Relaxed surfaces of Ca2YAu3 (Cmmm)

Miller indices refer to the conventional cell with roughly a = 5.1 Å, b = 15.5 Å, c = 3.6 Å. A slab's termination, or an adsorbate's site, needn't be the most stable one. Unless it was free, the lattice is the bulk crystal's, which may come from another functional.

A (010) slab (3 Au, 2 Ca and 1 Y atoms), relaxed in RPBE:
6
Lattice="3.6603 0 0 0 5.1826 0 0 0 20.589" pbc="T T F"
Ca 0 0 7.697
Au 1.83 2.591 7.933
Au 1.83 0 10.294
Y 0 2.591 10.294
Au 1.83 2.591 12.656
Ca 0 0 12.892

A (010) slab with N added as an adsorbate (6 Au, 4 Ca, 1 N and 2 Y atoms), relaxed in RPBE with the first 8 atoms held:
13
Lattice="3.6603 5.1826 0 -3.6603 5.1826 0 0 0 20.589" pbc="T T F"
Ca 0 0 6.447
Ca 0 5.183 6.447
Au -1.83 2.591 6.683
Au 1.83 2.591 6.683
Y 0 2.591 9.044
Au -1.83 5.183 9.044
Au 1.83 5.183 9.044
Y 0 7.774 9.044
N 0 2.591 11.285
Au -1.385 7.774 11.62
Au 1.383 7.774 11.62
Ca -0.002 0.321 11.654
Ca -0.002 4.861 11.654

A (010) slab (6 Au, 4 Ca and 2 Y atoms), relaxed in RPBE with the first 8 atoms held:
12
Lattice="3.6603 5.1826 0 -3.6603 5.1826 0 0 0 20.589" pbc="T T F"
Ca 0 0 6.447
Ca 0 5.183 6.447
Au -1.83 2.591 6.683
Au 1.83 2.591 6.683
Y 0 2.591 9.044
Au -1.83 5.183 9.044
Au 1.83 5.183 9.044
Y 0 7.774 9.044
Au -1.815 7.774 11.416
Au 1.814 7.774 11.416
Ca 0 0.013 11.647
Ca 0 5.17 11.647
